Relaxed structures from a DFT study of one Ta atom on free-standing monolayer 1H-MoTe2 with one Mo vacancy

They can include metastable forms and reference structures, such as a clean host or a free molecule. Learned potentials proposed many of the starting structures, and made any amorphous part.

A slab (Mo20TaTe42, net moment 3 μB), relaxed in r2SCAN+rVV10:
63
Lattice="15.928 3.0653 0 -10.6187 12.2614 0 0 0 18" pbc="T T F"
Te -1.788 5.29 6.604
Te 1.726 5.312 6.601
Te 3.527 1.938 6.749
Te 7.051 2.001 6.759
Te 12.325 4.995 6.753
Te 5.234 5.103 6.821
Te 8.774 5.075 6.759
Te -3.602 8.201 6.817
Te -0.024 8.202 6.844
Te 7.053 8.198 6.82
Te 10.62 8.158 6.821
Te 3.549 8.254 6.828
Te -5.305 11.196 6.772
Te -1.783 11.224 6.825
Te 8.791 11.274 6.847
Te -0.08 14.245 6.771
Te 1.778 11.28 6.857
Te 5.295 11.289 6.911
Te -8.998 11.308 7.125
Te 3.611 14.357 7.107
Te -0.03 2.103 7.432
Mo 2.055 3.472 8.445
Mo -2.12 3.451 8.456
Mo 5.294 2.987 8.555
Mo 8.784 3.03 8.579
Mo 12.211 2.955 8.627
Mo 10.551 6.042 8.552
Mo -0.031 6.087 8.607
Mo 7.048 6.124 8.579
Mo -3.475 6.152 8.58
Mo 3.413 6.186 8.573
Mo -5.354 9.213 8.642
Mo -1.817 9.182 8.616
Mo 1.742 9.211 8.633
Mo 8.855 9.199 8.604
Mo -6.966 12.168 8.633
Mo -3.571 12.242 8.598
Mo -0.033 12.26 8.638
Mo 5.315 9.221 8.663
Mo 3.504 12.165 8.755
Mo 7.077 12.17 8.75
Ta -0.025 3.055 9.985
Te 3.447 2.031 10.33
Te 5.246 5.08 10.312
Te 12.397 5.078 10.326
Te 10.638 8.111 10.33
Te 7.016 2.03 10.395
Te 8.804 5.081 10.38
Te 7.094 8.139 10.403
Te -3.575 8.168 10.412
Te -0.038 8.163 10.398
Te 3.525 8.187 10.417
Te -1.813 11.223 10.41
Te 10.475 2.015 10.464
Te -1.789 5.178 10.54
Te 1.739 5.197 10.531
Te -5.254 11.221 10.483
Te 1.672 11.187 10.495
Te 5.297 11.191 10.543
Te 8.889 11.162 10.486
Te -8.552 11.074 10.607
Te 3.195 14.143 10.6
Te -0.036 0.809 11.399

A slab (Mo20TaTe42, net moment 1 μB), relaxed in r2SCAN+rVV10:
63
Lattice="15.928 3.0653 0 -10.6187 12.2614 0 0 0 18" pbc="T T F"
Te 7.049 2.011 6.62
Te -1.776 5.083 6.624
Te 1.766 5.086 6.633
Te 5.287 5.074 6.635
Te 8.837 5.078 6.62
Te 12.395 5.064 6.648
Te -0.002 8.125 6.633
Te 10.62 8.134 6.616
Te -3.551 8.158 6.624
Te 3.546 8.17 6.633
Te 7.066 8.157 6.628
Te -5.307 11.21 6.647
Te -1.747 11.212 6.629
Te 1.776 11.208 6.637
Te -0.012 14.269 6.628
Te 3.5 1.981 6.708
Te 8.846 11.216 6.654
Te 5.326 11.26 6.716
Te -0.011 1.937 6.918
Te 3.607 14.32 6.931
Te -8.943 11.27 6.971
Mo 5.305 3.036 8.445
Mo 8.815 3.024 8.412
Mo -3.547 6.119 8.415
Mo -0.008 6.084 8.446
Mo 3.525 6.134 8.428
Mo 7.069 6.106 8.413
Mo 10.614 6.092 8.424
Mo 8.868 9.145 8.421
Mo -1.771 9.161 8.417
Mo 1.751 9.159 8.43
Mo -3.512 12.226 8.423
Mo 0.015 12.234 8.446
Mo -1.871 3.125 8.481
Mo 12.256 3.063 8.485
Mo 1.817 3.151 8.507
Mo -5.3 9.165 8.456
Mo 5.313 9.168 8.452
Mo 3.473 12.13 8.515
Mo 7.164 12.142 8.535
Mo -6.952 12.205 8.525
Te 7.07 2.012 10.225
Te 5.305 5.098 10.215
Te 8.825 5.077 10.205
Te -3.523 8.145 10.229
Te -0.017 8.139 10.224
Te 7.089 8.129 10.222
Te 10.625 8.128 10.215
Te 3.536 8.159 10.234
Te -1.753 11.197 10.222
Te 3.568 2.033 10.273
Te 12.334 5.1 10.272
Te -1.816 5.166 10.265
Te 1.796 5.185 10.285
Te 1.697 11.129 10.288
Te 8.945 11.102 10.287
Te -5.169 11.183 10.286
Te 5.316 11.172 10.284
Te -0.113 14.263 10.263
Te -0.035 2.335 10.42
Te 3.224 14.13 10.444
Te -8.447 10.986 10.578
Ta 5.347 15.267 11.384

A slab (Mo20TaTe42, net moment 3 μB), relaxed in r2SCAN+rVV10:
63
Lattice="15.928 3.0653 0 -10.6187 12.2614 0 0 0 18" pbc="T T F"
Te 3.53 2.041 7.223
Te 7.074 2.042 7.201
Te 10.613 2.046 7.207
Te -0.004 2.085 7.194
Te -1.778 5.12 7.202
Te 1.771 5.135 7.181
Te 5.307 5.11 7.203
Te 8.843 5.108 7.205
Te 12.385 5.107 7.201
Te -7.072 8.165 7.205
Te -3.543 8.181 7.202
Te -0.005 8.173 7.204
Te 3.538 8.174 7.204
Te 7.079 8.177 7.205
Te 10.623 8.169 7.202
Te -8.817 11.219 7.195
Te -5.288 11.233 7.178
Te -1.772 11.241 7.204
Te 1.768 11.235 7.207
Te 5.306 11.239 7.201
Te 3.502 14.284 7.157
Mo -1.798 3.086 9
Mo 1.77 3.134 9
Mo 5.313 3.069 9
Mo 8.838 3.062 9
Mo 12.386 3.067 9
Mo -3.543 6.143 9
Mo 0.007 6.126 9
Mo 3.532 6.126 9
Mo 7.072 6.135 9
Mo 10.617 6.124 9
Mo -5.307 9.213 9
Mo -1.774 9.195 9
Mo 1.765 9.19 9
Mo 5.303 9.198 9
Mo 8.86 9.188 9
Mo -7.019 12.23 9
Mo 7.082 12.231 9
Mo -3.551 12.258 9
Mo -0.005 12.26 9
Mo 3.539 12.26 9
Ta 5.27 15.307 9
Te 3.53 2.041 10.777
Te 7.074 2.042 10.799
Te 10.613 2.046 10.793
Te -0.004 2.085 10.807
Te -1.778 5.12 10.798
Te 1.771 5.135 10.82
Te 5.307 5.11 10.798
Te 8.843 5.108 10.795
Te 12.385 5.106 10.799
Te -7.072 8.165 10.795
Te -3.543 8.181 10.799
Te -0.005 8.173 10.796
Te 3.538 8.174 10.796
Te 7.079 8.177 10.795
Te 10.623 8.169 10.798
Te -8.817 11.219 10.805
Te -5.288 11.233 10.822
Te -1.772 11.241 10.796
Te 1.768 11.235 10.793
Te 5.306 11.239 10.799
Te 3.502 14.284 10.843

A slab (Mo20TaTe42, net moment 1 μB), relaxed in r2SCAN+rVV10:
63
Lattice="15.928 3.0653 0 -10.6187 12.2614 0 0 0 18" pbc="T T F"
Te 7.051 2.039 6.634
Te -1.776 5.111 6.649
Te 5.301 5.092 6.629
Te 8.861 5.094 6.636
Te -7.071 8.167 6.627
Te -3.556 8.194 6.629
Te -0.01 8.158 6.625
Te 3.544 8.181 6.616
Te 7.081 8.166 6.62
Te 10.632 8.151 6.62
Te -5.312 11.248 6.636
Te -1.755 11.249 6.634
Te 1.765 11.233 6.625
Te 5.314 11.255 6.648
Te -0.007 14.3 6.635
Te 3.483 2.035 6.718
Te 1.762 5.105 6.654
Te 12.433 5.093 6.71
Te -8.924 11.276 6.927
Te 3.608 14.335 6.917
Te -0.008 1.934 6.971
Mo 8.825 3.038 8.429
Mo 7.075 6.121 8.414
Mo 10.617 6.128 8.446
Mo -3.553 6.159 8.423
Mo 3.545 6.159 8.422
Mo -5.322 9.209 8.446
Mo -1.768 9.199 8.418
Mo 1.754 9.181 8.415
Mo 5.315 9.198 8.424
Mo 8.871 9.173 8.412
Mo -3.526 12.251 8.431
Mo 0.015 12.264 8.447
Mo 5.302 3.069 8.453
Mo 12.263 3.051 8.508
Mo -1.813 3.189 8.527
Mo 1.798 3.186 8.537
Mo -0.007 6.141 8.457
Mo 3.507 12.132 8.481
Mo 7.118 12.134 8.484
Mo -6.961 12.253 8.515
Te 7.065 2.035 10.235
Te 5.314 5.126 10.223
Te 8.83 5.098 10.216
Te -3.54 8.196 10.222
Te -0.012 8.19 10.23
Te 3.547 8.19 10.215
Te 7.089 8.157 10.205
Te 10.62 8.169 10.226
Te -1.759 11.229 10.225
Te 3.564 2.068 10.284
Te 12.353 5.126 10.275
Te -1.822 5.246 10.287
Te 1.811 5.249 10.288
Te 8.912 11.149 10.262
Te -5.206 11.217 10.289
Te 1.714 11.158 10.266
Te 5.314 11.185 10.271
Te -0.107 14.276 10.286
Te -8.57 11.039 10.442
Te 3.276 14.116 10.423
Te -0.012 2.509 10.583
Ta 0.006 0.051 11.384
